Relaxed crystal structures

Cu5O2(AsO4)2 (P-1), relaxed in r2SCAN+U:
{"group": "P-1", "cell": {"a": 7.794, "b": 5.266, "c": 5.345, "alpha": 110.48, "beta": 89.26, "gamma": 82.38}, "sites": [["Cu", "1a", 0, 0, 0], ["Cu", "2i", 0.9255, 0.5721, 0.2659], ["Cu", "2i", 0.3574, 0.2457, 0.1187], ["As", "2i", 0.2919, 0.8547, 0.5456], ["O", "2i", 0.1134, 0.308, 0.0362], ["O", "2i", 0.2542, 1.1591, 0.4999], ["O", "2i", 0.097, 0.7664, 0.6226], ["O", "2i", 0.3907, 0.6201, 0.2702], ["O", "2i", 0.4011, 0.8897, 0.8269]]}

Cu5O2(PO4)2 (P-1), relaxed in r2SCAN+U:
{"group": "P-1", "cell": {"a": 7.645, "b": 5.261, "c": 5.22, "alpha": 111.5, "beta": 90.18, "gamma": 82.68}, "sites": [["Cu", "1a", 0, 0, 0], ["Cu", "2i", 0.9426, 0.6127, 0.2854], ["Cu", "2i", 0.3609, 0.2479, 0.123], ["P", "2i", 0.2904, 0.8451, 0.5466], ["O", "2i", 0.1144, 0.3159, 0.0477], ["O", "2i", 0.241, 0.1112, 0.4888], ["O", "2i", 0.1141, 0.7547, 0.621], ["O", "2i", 0.3886, 0.6243, 0.2992], ["O", "2i", 0.3997, 0.8994, 0.8077]]}
